Relaxed surfaces of Cr2Te3O9 (P-3c1)

Miller indices refer to the conventional cell with roughly a = 8.7 Å, c = 13.1 Å. A slab's termination, or an adsorbate's site, needn't be the most stable one. Unless it was free, the lattice is the bulk crystal's, which may come from another functional.

A (0001) slab (8 Cr, 36 O and 12 Te atoms), relaxed in r2SCAN:
56
Lattice="8.6467 0 0 -4.3233 7.4882 0 0 0 25.1653" pbc="T T F"
Te 2.871 0.042 7.145
Te 7.175 2.465 7.145
Te 2.924 4.981 7.145
O 5.781 1.533 7.895
O 2.761 1.715 7.895
O -1.515 4.125 7.947
O 1.509 4.114 7.947
O 4.428 4.239 7.895
O 0.006 6.738 7.947
O 0.039 1.658 8.05
O -2.907 6.626 8.05
O 2.868 6.693 8.05
Cr 0 0 9.132
Cr 1.492 2.586 9.136
Cr -2.83 4.903 9.136
Cr 1.338 7.487 9.136
O 7.192 0.794 10.213
O 1.415 0.863 10.213
O 4.363 5.831 10.213
O 4.34 0.749 10.34
O 2.802 3.355 10.34
O 5.828 3.384 10.34
O 0.101 3.25 10.37
O -1.559 5.776 10.37
O 1.458 5.95 10.37
Te -1.399 2.506 11.127
Te 2.853 5.024 11.127
Te -1.454 7.447 11.127
Te 5.777 0.041 14.038
Te 1.47 2.465 14.038
Te 5.723 4.983 14.038
O 2.865 1.539 14.796
O 5.882 1.711 14.796
O -1.504 4.103 14.824
O 1.522 4.135 14.824
O 4.224 4.238 14.796
O -0.019 6.739 14.824
O -0.04 1.657 14.954
O 2.908 6.626 14.954
O -2.869 6.694 14.954
Cr 0 0 16.035
Cr 2.985 0.001 16.029
Cr 7.153 2.585 16.029
Cr 2.832 4.902 16.029
O 1.455 0.794 17.118
O 7.231 0.863 17.118
O 4.284 5.831 17.118
O 4.318 0.751 17.217
O 2.814 3.373 17.217
O 5.837 3.364 17.217
O -0.105 3.249 17.269
O 1.562 5.773 17.269
O -1.457 5.954 17.269
Te 1.399 2.508 18.02
Te -2.851 5.023 18.02
Te 1.452 7.445 18.02
